Relaxed structures from a DFT study of Cl substituting for Al at the coincidence interface of RuAl(110) with Ta-terminated WC-type TaN(0001)

They can include metastable forms and reference structures, such as a clean host or a free molecule. Learned potentials proposed many of the starting structures, and made any amorphous part.

A periodic cell (Al71ClN60Ru72Ta80), relaxed in r2SCAN with the first 64 atoms held:
284
Lattice="5.9655 8.4365 0 -11.931 8.4365 0 0.6049 -0.4314 24.0188" pbc="T T T"
Ru -0.198 3.877 0.05
Ru 2.674 3.873 0.046
Ru -9.371 7.977 0.029
Ru 2.785 8.096 0.05
Ru 5.657 8.091 0.046
Ru -6.388 12.195 0.029
Ru -3.021 3.96 0.136
Ru -6.536 7.944 0.085
Ru -0.039 8.178 0.136
Ru -3.553 12.163 0.085
Al -7.869 5.762 0.229
Al -4.887 9.981 0.229
Al 1.196 1.733 0.281
Al -4.742 5.963 0.293
Al 4.179 5.951 0.281
Al -1.648 6.105 0.28
Al -1.759 10.181 0.293
Al 1.334 10.323 0.28
Al -1.744 1.773 0.514
Al 1.239 5.992 0.514
Al -7.832 10.123 0.498
Al -4.849 14.341 0.498
N -7.121 5.087 20.329
N -4.138 9.305 20.329
N 0.288 2.91 20.411
N 2.993 4.179 20.408
N -2.124 4.574 20.388
N 0.577 5.854 20.417
N -4.454 6.329 20.361
N -9.497 6.762 20.38
N 3.271 7.128 20.411
N -1.829 7.568 20.38
N -6.803 8.029 20.374
N 5.976 8.397 20.408
N 0.858 8.792 20.388
N -9.223 9.69 20.395
N 3.56 10.072 20.417
N -1.472 10.547 20.361
N -6.514 10.981 20.38
N 1.154 11.786 20.38
N -3.82 12.247 20.374
N -6.24 13.908 20.395
Ta -5.48 4.962 21.841
Ta -7.744 6.663 21.811
Ta -5.074 7.925 21.828
Ta -2.498 9.18 21.841
Ta -4.761 10.881 21.811
Ta -2.091 12.143 21.828
Ta -0.699 1.495 21.908
Ta 2.005 2.802 21.868
Ta -3.192 3.158 21.86
Ta -0.463 4.375 21.855
Ta 2.284 5.713 21.908
Ta -2.798 6.119 21.855
Ta 4.987 7.02 21.868
Ta -0.21 7.376 21.86
Ta -10.173 8.265 21.854
Ta 2.52 8.593 21.855
Ta -7.499 9.578 21.879
Ta 0.185 10.337 21.855
Ta -7.19 12.484 21.854
Ta -4.517 13.796 21.879
Ru -2.602 7.623 24.012
Ru 0.381 11.841 24.012
Al -4.748 3.881 2.278
Al 1.218 3.88 2.347
Ru -6.288 5.934 2.276
Ru -3.245 5.973 2.311
Al -10.757 8.018 2.332
Al -4.78 8.023 2.263
Al -1.76 8.099 2.289
Ru -6.264 10.119 2.334
Ru -3.302 10.151 2.28
Ru -0.262 10.189 2.317
Al -7.773 12.236 2.333
Al -1.795 12.24 2.269
Ru -3.282 14.335 2.336
Ru -0.242 1.741 2.407
Al -1.718 3.863 2.384
Ru -0.288 5.989 2.378
Ru 2.744 5.959 2.405
Al -7.819 8.031 2.36
Al 1.27 8.083 2.382
Al 4.194 8.101 2.357
Ru -9.308 10.162 2.389
Ru 2.695 10.212 2.381
Al -4.834 12.249 2.361
Ru -6.325 14.383 2.391
Ru -3.285 3.858 4.431
Al -7.753 5.93 4.446
Al -4.788 5.942 4.407
Ru -9.263 8.045 4.434
Ru -6.258 8.042 4.407
Ru -3.286 8.042 4.407
Ru -0.277 8.059 4.44
Al -4.77 10.149 4.444
Al -1.788 10.155 4.426
Ru -6.281 12.264 4.435
Ru -3.272 12.254 4.411
Ru -0.295 12.266 4.408
Al -1.774 1.746 4.503
Al 1.194 1.741 4.535
Ru 2.696 3.842 4.458
Ru -0.272 3.87 4.463
Al -1.787 5.961 4.482
Al 1.223 5.966 4.49
Al 4.174 5.962 4.536
Ru 2.697 8.085 4.477
Ru 5.679 8.064 4.458
Al -7.754 10.151 4.462
Al 1.198 10.178 4.495
Al -4.77 14.368 4.462
Al -4.766 3.832 6.543
Al -1.792 3.754 6.482
Ru -6.257 5.93 6.541
Al -7.752 8.043 6.487
Al -4.776 8.049 6.527
Al -1.783 8.132 6.484
Ru -3.294 10.16 6.549
Al -4.775 12.273 6.488
Al -1.787 12.266 6.527
Ru -0.287 1.745 6.621
Al 1.198 3.856 6.565
Ru -3.27 5.949 6.609
Ru 2.669 5.972 6.608
Al -10.721 8.066 6.553
Al 1.19 8.074 6.602
Al 4.184 8.07 6.56
Ru -9.221 10.178 6.583
Ru -6.261 10.156 6.566
Ru -0.294 10.175 6.582
Ru 2.682 10.172 6.631
Al -7.746 12.295 6.555
Ru -6.241 14.398 6.582
Ru -3.276 14.373 6.563
Ru -0.317 5.98 6.651
Cl -1.81 5.738 8.36
Ru -9.188 8.056 8.63
Ru -6.329 8.051 8.628
Al -1.859 10.133 8.643
Ru -6.205 12.267 8.628
Ru -3.338 12.257 8.623
Al 1.257 1.757 8.663
Ru 2.682 3.873 8.672
Ru -0.3 3.958 8.738
Al -7.773 5.9 8.668
Al -4.925 5.931 8.676
Al 4.247 5.965 8.656
Ru -3.263 7.968 8.681
Ru 2.738 8.11 8.723
Ru 5.673 8.101 8.668
Al -4.765 10.101 8.672
Al -7.735 10.204 8.688
Ru -0.291 12.214 8.674
Al -4.752 14.419 8.686
Al -1.758 1.802 8.757
Ru -3.277 3.916 8.761
Al 1.302 6.025 8.79
Ru -0.315 8.057 8.753
Al 1.18 10.13 8.75
Al -4.848 8.017 10.514
Al -10.693 8.11 10.528
Al -1.869 12.224 10.511
Al -7.701 12.318 10.527
Al -7.755 8.059 10.747
Al 1.236 8.095 10.746
Al -4.763 12.273 10.739
Al -4.904 3.633 10.798
Al -1.771 3.879 10.818
Al 1.352 3.998 10.776
Al -1.908 7.835 10.819
Al 4.322 8.226 10.772
Ru -0.049 1.878 10.901
Ru 2.959 6.08 10.925
Ru -0.578 10.049 10.934
Ru -3.632 5.824 11.006
Ru -6.414 5.861 11.003
Ru -3.4 10.072 10.994
Ru -9.146 10.204 10.99
Ru -6.267 10.191 10.976
Ru 2.763 10.176 11.032
Ru -6.159 14.422 10.991
Ru -3.297 14.414 10.98
Ru -0.16 5.955 11.111
Ta -0.801 1.47 13.208
Ta 1.926 2.693 13.214
Ta -3.096 3.262 13.224
Ta -0.402 4.423 13.221
Ta -5.36 4.966 13.231
Ta 2.182 5.689 13.22
Ta -2.687 6.223 13.22
Ta -7.792 6.584 13.185
Ta 4.904 6.91 13.21
Ta -0.101 7.488 13.221
Ta -5.107 7.897 13.153
Ta -10.247 8.254 13.15
Ta 2.574 8.648 13.21
Ta -2.373 9.188 13.23
Ta -7.541 9.563 13.178
Ta 0.298 10.441 13.212
Ta -4.802 10.804 13.181
Ta -2.123 12.113 13.15
Ta -7.264 12.471 13.151
Ta -4.561 13.778 13.177
N -6.834 8.012 14.639
N -9.255 9.667 14.649
N -6.549 10.938 14.638
N -3.851 12.231 14.638
N -6.273 13.886 14.648
N -3.568 15.157 14.639
N 0.263 2.882 14.686
N -4.737 3.389 14.717
N 2.965 4.169 14.656
N -2.067 4.627 14.7
N -7.11 5.081 14.652
N 0.561 5.871 14.693
N -4.415 6.338 14.659
N 3.245 7.101 14.683
N -1.751 7.61 14.718
N 5.946 8.388 14.651
N 0.916 8.848 14.699
N -4.125 9.297 14.651
N 3.54 10.088 14.687
N -1.432 10.558 14.66
Ta -0.705 1.501 16.1
Ta 1.982 2.775 16.09
Ta -3.07 3.216 16.107
Ta -0.398 4.461 16.108
Ta -5.444 4.926 16.091
Ta 2.278 5.72 16.103
Ta -2.76 6.183 16.1
Ta -7.837 6.609 16.066
Ta 4.964 6.994 16.088
Ta -0.087 7.435 16.108
Ta -5.144 7.881 16.057
Ta -10.243 8.265 16.063
Ta 2.585 8.68 16.103
Ta -2.461 9.144 16.09
Ta -7.547 9.545 16.07
Ta 0.222 10.401 16.098
Ta -4.854 10.827 16.065
Ta -2.162 12.099 16.057
Ta -7.26 12.483 16.064
Ta -4.565 13.764 16.07
N 0.295 2.909 17.544
N 2.987 4.185 17.535
N -2.084 4.612 17.542
N -7.142 5.061 17.506
N 0.598 5.867 17.547
N -4.457 6.33 17.518
N 3.278 7.129 17.544
N -1.779 7.579 17.535
N -6.838 8.018 17.507
N 5.969 8.404 17.534
N 0.9 8.831 17.541
N -4.159 9.28 17.506
N -9.236 9.676 17.522
N 3.581 10.085 17.545
N -1.474 10.548 17.517
N -6.552 10.956 17.511
N 1.203 11.797 17.535
N -3.856 12.236 17.506
N -6.254 13.895 17.522
N -3.57 15.174 17.511
Ta -7.832 6.616 18.94
Ta -5.145 7.881 18.943
Ta -4.849 10.834 18.94
Ta -2.162 12.099 18.943
Ta -0.701 1.505 18.997
Ta 1.992 2.781 18.977
Ta -3.088 3.194 18.98
Ta -0.405 4.459 18.985
Ta -5.451 4.919 18.955
Ta 2.282 5.724 18.998
Ta -2.78 6.162 18.968
Ta 4.975 6.999 18.976
Ta -0.105 7.412 18.98
Ta -10.228 8.283 18.964
Ta 2.578 8.678 18.984
Ta -2.469 9.138 18.955
Ta -7.534 9.562 18.968
Ta 0.203 10.381 18.968
Ta -7.245 12.501 18.965
Ta -4.552 13.78 18.968

A periodic cell (Al71ClN60Ru72Ta80), relaxed in r2SCAN with the first 64 atoms held:
284
Lattice="5.9655 8.4365 0 -11.931 8.4365 0 0.6049 -0.4314 24.0188" pbc="T T T"
Ru -0.198 3.877 0.05
Ru 2.674 3.873 0.046
Ru -9.371 7.977 0.029
Ru 2.785 8.096 0.05
Ru 5.657 8.091 0.046
Ru -6.388 12.195 0.029
Ru -3.021 3.96 0.136
Ru -6.536 7.944 0.085
Ru -0.039 8.178 0.136
Ru -3.553 12.163 0.085
Al -7.869 5.762 0.229
Al -4.887 9.981 0.229
Al 1.196 1.733 0.281
Al -4.742 5.963 0.293
Al 4.179 5.951 0.281
Al -1.648 6.105 0.28
Al -1.759 10.181 0.293
Al 1.334 10.323 0.28
Al -1.744 1.773 0.514
Al 1.239 5.992 0.514
Al -7.832 10.123 0.498
Al -4.849 14.341 0.498
N -7.121 5.087 20.329
N -4.138 9.305 20.329
N 0.288 2.91 20.411
N 2.993 4.179 20.408
N -2.124 4.574 20.388
N 0.577 5.854 20.417
N -4.454 6.329 20.361
N -9.497 6.762 20.38
N 3.271 7.128 20.411
N -1.829 7.568 20.38
N -6.803 8.029 20.374
N 5.976 8.397 20.408
N 0.858 8.792 20.388
N -9.223 9.69 20.395
N 3.56 10.072 20.417
N -1.472 10.547 20.361
N -6.514 10.981 20.38
N 1.154 11.786 20.38
N -3.82 12.247 20.374
N -6.24 13.908 20.395
Ta -5.48 4.962 21.841
Ta -7.744 6.663 21.811
Ta -5.074 7.925 21.828
Ta -2.498 9.18 21.841
Ta -4.761 10.881 21.811
Ta -2.091 12.143 21.828
Ta -0.699 1.495 21.908
Ta 2.005 2.802 21.868
Ta -3.192 3.158 21.86
Ta -0.463 4.375 21.855
Ta 2.284 5.713 21.908
Ta -2.798 6.119 21.855
Ta 4.987 7.02 21.868
Ta -0.21 7.376 21.86
Ta -10.173 8.265 21.854
Ta 2.52 8.593 21.855
Ta -7.499 9.578 21.879
Ta 0.185 10.337 21.855
Ta -7.19 12.484 21.854
Ta -4.517 13.796 21.879
Ru -2.602 7.623 24.012
Ru 0.381 11.841 24.012
Al -4.736 3.892 2.287
Ru -6.281 5.943 2.281
Ru -3.24 5.985 2.318
Al -10.756 8.028 2.331
Al -4.773 8.033 2.267
Al -1.753 8.11 2.29
Ru -6.261 10.129 2.334
Ru -3.298 10.161 2.28
Ru -0.258 10.204 2.317
Al -7.772 12.247 2.329
Al -1.792 12.251 2.266
Ru -3.28 14.347 2.333
Ru -0.242 1.752 2.407
Al -1.716 3.875 2.387
Al 1.212 3.891 2.356
Ru -0.285 6.002 2.385
Ru 2.74 5.971 2.409
Al -7.816 8.041 2.358
Al 1.265 8.093 2.389
Al 4.194 8.109 2.357
Ru -9.307 10.176 2.388
Ru 2.697 10.22 2.384
Al -4.831 12.26 2.361
Ru -6.325 14.394 2.39
Al -7.752 5.951 4.44
Al -4.762 5.964 4.427
Ru -9.261 8.064 4.43
Ru -6.251 8.055 4.406
Ru -3.267 8.071 4.413
Al -4.765 10.169 4.444
Al -1.784 10.181 4.425
Ru -6.279 12.282 4.431
Ru -3.266 12.274 4.409
Ru -0.287 12.291 4.409
Al -1.767 1.768 4.505
Al 1.196 1.762 4.531
Ru -3.262 3.875 4.451
Ru -0.284 3.883 4.48
Ru 2.697 3.865 4.456
Al -1.776 5.985 4.501
Al 1.214 5.987 4.512
Al 4.176 5.981 4.537
Ru -0.281 8.092 4.455
Ru 2.697 8.102 4.482
Ru 5.678 8.081 4.457
Al -7.751 10.169 4.457
Al 1.205 10.203 4.495
Al -4.768 14.387 4.459
Al -4.758 3.855 6.539
Ru -6.267 5.956 6.534
Al -10.719 8.097 6.545
Al -7.75 8.073 6.478
Al -4.77 8.069 6.519
Ru -3.281 10.175 6.548
Al -7.739 12.319 6.55
Al -4.769 12.291 6.48
Al -1.775 12.286 6.536
Ru -0.287 1.783 6.613
Al -1.784 3.885 6.613
Al 1.21 3.888 6.56
Ru -3.277 5.968 6.584
Ru -0.277 5.996 6.625
Ru 2.692 6.006 6.627
Al -1.778 8.075 6.554
Al 1.202 8.104 6.615
Al 4.187 8.105 6.57
Ru -9.216 10.206 6.576
Ru -6.258 10.184 6.557
Ru -0.3 10.186 6.572
Ru 2.709 10.211 6.611
Ru -6.235 14.423 6.579
Ru -3.273 14.396 6.558
Al -4.86 5.962 8.621
Ru -9.184 8.088 8.619
Ru -6.326 8.092 8.609
Al -1.853 10.187 8.628
Ru -6.201 12.306 8.627
Ru -3.342 12.296 8.614
Al -1.731 1.82 8.736
Al 1.275 1.782 8.661
Ru -3.288 3.892 8.743
Ru -0.236 3.912 8.716
Ru 2.7 3.917 8.667
Al -7.763 5.941 8.657
Al -1.767 5.969 8.735
Al 4.253 6.007 8.668
Ru -3.284 8.042 8.659
Ru 2.733 8.138 8.744
Ru 5.69 8.125 8.661
Al -7.732 10.241 8.682
Al -4.783 10.156 8.665
Al 1.201 10.184 8.703
Ru -0.284 12.268 8.651
Al -4.744 14.451 8.682
Al 1.231 6.051 8.762
Ru -0.319 8.115 8.766
Al -10.679 8.135 10.524
Al -4.855 8.067 10.5
Al -1.866 12.321 10.502
Al -7.7 12.359 10.527
Al -1.692 3.968 10.744
Al -7.767 8.101 10.734
Al -4.757 12.296 10.743
Al 1.356 4.028 10.777
Al -1.921 7.855 10.783
Al 1.229 8.176 10.762
Al 4.354 8.226 10.773
Ru -0.02 1.892 10.914
Ru -3.582 5.892 10.853
Ru 2.946 6.121 10.925
Ru -6.405 6.001 10.953
Ru -0.153 6.003 11.041
Ru -3.429 10.086 10.982
Ru -0.727 10.102 10.968
Ru -9.135 10.237 10.989
Ru -6.28 10.23 10.981
Ru 2.926 10.252 10.993
Ru -6.154 14.443 10.988
Ru -3.298 14.44 10.972
Cl 1.124 11.73 11.478
Ta -5.12 7.879 13.143
Ta -10.242 8.255 13.148
Ta -0.791 1.466 13.207
Ta 1.925 2.695 13.212
Ta -3.033 3.225 13.247
Ta -0.404 4.413 13.212
Ta -5.387 4.984 13.193
Ta 2.183 5.688 13.214
Ta -2.697 6.197 13.166
Ta -7.784 6.582 13.168
Ta 4.906 6.908 13.212
Ta -0.103 7.463 13.217
Ta 2.579 8.636 13.22
Ta -2.395 9.158 13.222
Ta -7.542 9.569 13.178
Ta -4.807 10.808 13.179
Ta -2.16 12.091 13.156
Ta -7.265 12.472 13.152
Ta -4.556 13.778 13.182
Ta 0.241 10.353 13.289
N -7.111 5.071 14.634
N -4.425 6.321 14.635
N -6.835 8.008 14.634
N -4.138 9.287 14.646
N -9.254 9.665 14.65
N -6.552 10.937 14.639
N -3.856 12.225 14.645
N -3.569 15.154 14.635
N 0.266 2.876 14.687
N -4.747 3.365 14.687
N 2.965 4.166 14.656
N -2.065 4.606 14.695
N 0.557 5.86 14.687
N 3.242 7.097 14.684
N -1.767 7.582 14.702
N 5.95 8.381 14.654
N 0.908 8.82 14.719
N 3.547 10.077 14.689
N -1.451 10.53 14.666
N -6.272 13.884 14.651
Ta -0.703 1.495 16.102
Ta 1.982 2.77 16.09
Ta -3.075 3.205 16.107
Ta -0.4 4.452 16.104
Ta -5.447 4.912 16.073
Ta 2.277 5.714 16.102
Ta -2.769 6.167 16.083
Ta -7.837 6.602 16.06
Ta 4.964 6.989 16.09
Ta -0.095 7.42 16.108
Ta -5.149 7.871 16.05
Ta -10.242 8.261 16.062
Ta 2.582 8.672 16.109
Ta -2.468 9.127 16.087
Ta -7.548 9.54 16.069
Ta 0.217 10.387 16.112
Ta -4.857 10.82 16.065
Ta -2.164 12.09 16.056
Ta -7.26 12.48 16.064
Ta -4.565 13.759 16.071
N 0.294 2.905 17.544
N 2.986 4.182 17.535
N -2.087 4.606 17.538
N -7.141 5.055 17.499
N 0.595 5.861 17.546
N -4.461 6.32 17.508
N 3.277 7.124 17.544
N -1.786 7.567 17.53
N -6.84 8.012 17.503
N 5.97 8.4 17.534
N 0.897 8.821 17.546
N -4.163 9.272 17.503
N -9.236 9.672 17.522
N 3.579 10.079 17.547
N -1.48 10.539 17.52
N -6.553 10.952 17.511
N 1.201 11.792 17.531
N -3.856 12.231 17.506
N -6.254 13.892 17.522
N -3.569 15.17 17.509
Ta -7.832 6.613 18.938
Ta -5.146 7.877 18.94
Ta -4.849 10.831 18.94
Ta -2.163 12.096 18.943
Ta -0.701 1.503 18.998
Ta 1.992 2.779 18.977
Ta -3.089 3.191 18.979
Ta -0.406 4.457 18.984
Ta -5.453 4.916 18.951
Ta 2.281 5.721 18.998
Ta -2.782 6.158 18.964
Ta 4.975 6.997 18.977
Ta -0.108 7.408 18.98
Ta -10.228 8.281 18.964
Ta 2.577 8.675 18.986
Ta -2.471 9.133 18.954
Ta -7.534 9.559 18.967
Ta 0.201 10.377 18.971
Ta -7.246 12.499 18.965
Ta -4.551 13.778 18.968

A periodic cell (Al71ClN60Ru72Ta80), relaxed in r2SCAN with the first 64 atoms held:
284
Lattice="5.9655 8.4365 0 -11.931 8.4365 0 0.6049 -0.4314 24.0188" pbc="T T T"
Ru -0.198 3.877 0.05
Ru 2.674 3.873 0.046
Ru -9.371 7.977 0.029
Ru 2.785 8.096 0.05
Ru 5.657 8.091 0.046
Ru -6.388 12.195 0.029
Ru -3.021 3.96 0.136
Ru -6.536 7.944 0.085
Ru -0.039 8.178 0.136
Ru -3.553 12.163 0.085
Al -7.869 5.762 0.229
Al -4.887 9.981 0.229
Al 1.196 1.733 0.281
Al -4.742 5.963 0.293
Al 4.179 5.951 0.281
Al -1.648 6.105 0.28
Al -1.759 10.181 0.293
Al 1.334 10.323 0.28
Al -1.744 1.773 0.514
Al 1.239 5.992 0.514
Al -7.832 10.123 0.498
Al -4.849 14.341 0.498
N -7.121 5.087 20.329
N -4.138 9.305 20.329
N 0.288 2.91 20.411
N 2.993 4.179 20.408
N -2.124 4.574 20.388
N 0.577 5.854 20.417
N -4.454 6.329 20.361
N -9.497 6.762 20.38
N 3.271 7.128 20.411
N -1.829 7.568 20.38
N -6.803 8.029 20.374
N 5.976 8.397 20.408
N 0.858 8.792 20.388
N -9.223 9.69 20.395
N 3.56 10.072 20.417
N -1.472 10.547 20.361
N -6.514 10.981 20.38
N 1.154 11.786 20.38
N -3.82 12.247 20.374
N -6.24 13.908 20.395
Ta -5.48 4.962 21.841
Ta -7.744 6.663 21.811
Ta -5.074 7.925 21.828
Ta -2.498 9.18 21.841
Ta -4.761 10.881 21.811
Ta -2.091 12.143 21.828
Ta -0.699 1.495 21.908
Ta 2.005 2.802 21.868
Ta -3.192 3.158 21.86
Ta -0.463 4.375 21.855
Ta 2.284 5.713 21.908
Ta -2.798 6.119 21.855
Ta 4.987 7.02 21.868
Ta -0.21 7.376 21.86
Ta -10.173 8.265 21.854
Ta 2.52 8.593 21.855
Ta -7.499 9.578 21.879
Ta 0.185 10.337 21.855
Ta -7.19 12.484 21.854
Ta -4.517 13.796 21.879
Ru -2.602 7.623 24.012
Ru 0.381 11.841 24.012
Al -4.739 3.883 2.284
Ru -6.282 5.934 2.28
Ru -3.242 5.975 2.316
Al -10.755 8.019 2.331
Al -4.777 8.024 2.273
Al -1.755 8.101 2.288
Ru -6.265 10.115 2.336
Ru -3.3 10.149 2.281
Ru -0.26 10.194 2.314
Al -7.771 12.237 2.334
Al -1.799 12.242 2.258
Ru -3.282 14.338 2.334
Ru -0.241 1.74 2.407
Al -1.708 3.865 2.379
Al 1.213 3.882 2.355
Ru -0.284 5.993 2.382
Ru 2.741 5.959 2.409
Al -7.816 8.031 2.361
Al 1.265 8.085 2.389
Al 4.193 8.099 2.353
Ru -9.308 10.166 2.389
Ru 2.698 10.211 2.382
Al -4.835 12.247 2.36
Ru -6.325 14.383 2.39
Ru -3.253 3.86 4.432
Al -7.755 5.934 4.442
Al -4.768 5.941 4.431
Ru -6.258 8.025 4.417
Ru -3.265 8.04 4.414
Ru -9.264 8.051 4.432
Ru -0.283 8.076 4.449
Al -4.767 10.146 4.442
Al -1.785 10.159 4.423
Ru -6.278 12.265 4.436
Ru -3.273 12.257 4.406
Ru -0.302 12.279 4.395
Al -1.77 1.749 4.507
Al 1.194 1.743 4.535
Ru 2.695 3.846 4.459
Ru -0.28 3.862 4.476
Al -1.769 5.964 4.488
Al 1.211 5.969 4.509
Al 4.176 5.961 4.537
Ru 2.701 8.081 4.478
Ru 5.677 8.064 4.455
Al -7.751 10.149 4.457
Al 1.201 10.176 4.489
Al -4.768 14.371 4.462
Al -4.769 3.727 6.425
Al -1.784 8.048 6.547
Al -10.722 8.072 6.549
Al -7.757 8.058 6.485
Al -4.764 8.117 6.5
Ru -3.273 10.172 6.542
Al -4.761 12.279 6.492
Al -1.783 12.271 6.517
Ru -0.295 1.754 6.617
Al -1.781 3.854 6.591
Al 1.197 3.864 6.572
Ru -6.234 5.947 6.624
Ru -3.303 5.949 6.636
Ru -0.295 5.966 6.612
Ru 2.685 5.975 6.619
Al 1.197 8.072 6.597
Al 4.19 8.07 6.567
Ru -9.22 10.185 6.581
Ru -6.267 10.181 6.556
Ru -0.312 10.153 6.593
Ru 2.71 10.173 6.625
Al -7.745 12.303 6.555
Ru -6.233 14.401 6.58
Ru -3.26 14.382 6.556
Cl -4.775 5.614 8.35
Ru -9.201 8.077 8.633
Ru -6.336 8.103 8.614
Al -1.863 10.136 8.65
Ru -6.201 12.284 8.63
Ru -3.315 12.271 8.628
Al 1.26 1.764 8.664
Ru -0.283 3.868 8.733
Ru 2.692 3.883 8.671
Al -7.824 5.947 8.707
Al 4.248 5.974 8.662
Ru -3.267 8.056 8.667
Ru -0.298 8.073 8.745
Ru 2.721 8.091 8.726
Ru 5.68 8.1 8.669
Al 1.198 10.149 8.741
Al -7.727 10.213 8.691
Al -4.776 10.15 8.671
Ru -0.275 12.276 8.686
Al -4.746 14.425 8.681
Al -1.757 1.768 8.76
Ru -3.312 3.878 8.757
Al -1.715 5.96 8.77
Al 1.218 5.994 8.753
Al -4.861 8.033 10.497
Al -10.694 8.109 10.535
Al -1.862 12.237 10.523
Al -7.705 12.327 10.529
Al -7.746 8.069 10.74
Al 1.229 8.091 10.748
Al -4.758 12.281 10.739
Al -1.769 3.885 10.76
Al 1.336 4 10.769
Al -1.902 7.88 10.781
Al 4.32 8.217 10.77
Ru -0.043 1.865 10.918
Al -4.892 3.623 10.858
Ru -3.59 5.866 10.949
Ru 2.94 6.08 10.915
Ru -0.569 10.067 10.92
Ru -0.203 5.96 11.05
Ru -3.401 10.088 10.997
Ru -9.145 10.208 10.991
Ru -6.271 10.208 10.987
Ru 2.77 10.175 11.031
Ru -6.162 14.423 10.991
Ru -3.295 14.421 10.988
Ru -6.413 5.864 11.075
Ta -0.801 1.464 13.212
Ta 1.92 2.694 13.211
Ta -3.089 3.254 13.219
Ta -0.413 4.419 13.212
Ta -5.365 4.963 13.243
Ta 2.175 5.688 13.211
Ta -2.695 6.211 13.189
Ta -7.796 6.59 13.188
Ta 4.901 6.91 13.21
Ta -0.107 7.482 13.21
Ta -5.106 7.902 13.151
Ta -10.251 8.255 13.155
Ta 2.569 8.642 13.207
Ta -2.376 9.186 13.223
Ta -7.543 9.565 13.18
Ta 0.297 10.437 13.216
Ta -4.805 10.807 13.181
Ta -2.125 12.113 13.155
Ta -7.267 12.472 13.152
Ta -4.565 13.779 13.181
N -6.833 8.015 14.64
N -4.126 9.298 14.648
N -9.258 9.668 14.65
N -6.552 10.939 14.639
N -3.852 12.232 14.641
N -3.571 15.157 14.644
N 0.26 2.882 14.683
N -4.737 3.385 14.718
N 2.961 4.169 14.653
N -2.07 4.625 14.694
N -7.112 5.08 14.655
N 0.554 5.868 14.685
N -4.417 6.34 14.656
N 3.242 7.1 14.681
N -1.754 7.605 14.707
N 5.944 8.387 14.656
N 0.912 8.844 14.695
N 3.538 10.087 14.686
N -1.433 10.556 14.658
N -6.275 13.886 14.65
Ta -0.707 1.5 16.101
Ta 1.979 2.775 16.089
Ta -3.072 3.214 16.105
Ta -0.401 4.46 16.102
Ta -5.444 4.925 16.093
Ta 2.275 5.719 16.1
Ta -2.762 6.181 16.092
Ta -7.838 6.609 16.069
Ta 4.961 6.993 16.089
Ta -0.09 7.432 16.102
Ta -5.145 7.881 16.056
Ta -10.245 8.265 16.065
Ta 2.582 8.678 16.102
Ta -2.462 9.142 16.086
Ta -7.549 9.546 16.071
Ta 0.22 10.399 16.097
Ta -4.855 10.827 16.065
Ta -2.163 12.098 16.058
Ta -7.262 12.483 16.064
Ta -4.567 13.764 16.072
N 0.293 2.909 17.543
N 2.985 4.185 17.534
N -2.085 4.612 17.539
N -7.143 5.061 17.507
N 0.596 5.867 17.544
N -4.457 6.329 17.516
N 3.276 7.128 17.543
N -1.78 7.578 17.531
N -6.839 8.018 17.507
N 5.967 8.403 17.535
N 0.898 8.83 17.539
N -4.159 9.279 17.504
N -9.238 9.676 17.523
N 3.579 10.084 17.545
N -1.475 10.546 17.517
N -6.553 10.956 17.511
N 1.203 11.796 17.535
N -3.857 12.235 17.507
N -6.255 13.894 17.523
N -3.571 15.174 17.513
Ta -7.832 6.616 18.941
Ta -5.145 7.881 18.943
Ta -4.849 10.834 18.94
Ta -2.163 12.099 18.944
Ta -0.702 1.505 18.997
Ta 1.991 2.781 18.977
Ta -3.089 3.194 18.979
Ta -0.406 4.459 18.983
Ta -5.451 4.919 18.956
Ta 2.281 5.723 18.997
Ta -2.78 6.162 18.966
Ta 4.974 6.999 18.977
Ta -0.106 7.412 18.977
Ta -10.229 8.283 18.965
Ta 2.577 8.677 18.983
Ta -2.469 9.137 18.954
Ta -7.535 9.562 18.968
Ta 0.203 10.38 18.968
Ta -7.246 12.501 18.965
Ta -4.552 13.78 18.969
